Relaxed crystal structures

BeHf6N4 (Cmcm), relaxed in r2SCAN:
{"group": "Cmcm", "cell": {"a": 3.239, "b": 10.762, "c": 16.681}, "sites": [["Be", "4c", 0, 0.1623, 0.25], ["Hf", "4a", 0, 0, 0], ["Hf", "4c", 0, 0.8423, 0.25], ["Hf", "8f", 0, 0.2749, 0.0835], ["Hf", "8f", 0, 0.4583, 0.6562], ["N", "8f", 0, 0.0918, 0.6205], ["N", "8f", 0, 0.3629, 0.5381]]}

BeHf6N4 (C2/m), relaxed in r2SCAN:
{"group": "C2/m", "cell": {"a": 5.604, "b": 9.906, "c": 5.613, "beta": 109.75}, "sites": [["Be", "2b", 0, 0.5, 0], ["Hf", "4i", 0.2453, 0, 0.252], ["Hf", "8j", 0.2457, 0.3217, 0.2502], ["N", "4g", 0, 0.1677, 0], ["N", "4h", 0, 0.336, 0.5]]}

Hf3N2 (Immm), relaxed in r2SCAN:
{"group": "Immm", "cell": {"a": 3.222, "b": 9.765, "c": 4.429}, "sites": [["Hf", "2c", 0.5, 0.5, 0], ["Hf", "4h", 0, 0.3225, 0.5], ["N", "4g", 0, 0.3361, 0]]}

Hf4N5 (C2/m), relaxed in r2SCAN:
{"group": "C2/m", "cell": {"a": 10.637, "b": 3.182, "c": 8.004, "beta": 122.15}, "sites": [["Hf", "4i", 0.231, 0, 0.8172], ["Hf", "4i", 0.4148, 0, 0.6166], ["N", "2c", 0, 0, 0.5], ["N", "4i", 0.1974, 0, 0.3103], ["N", "4i", 0.3779, 0, 0.1218]]}
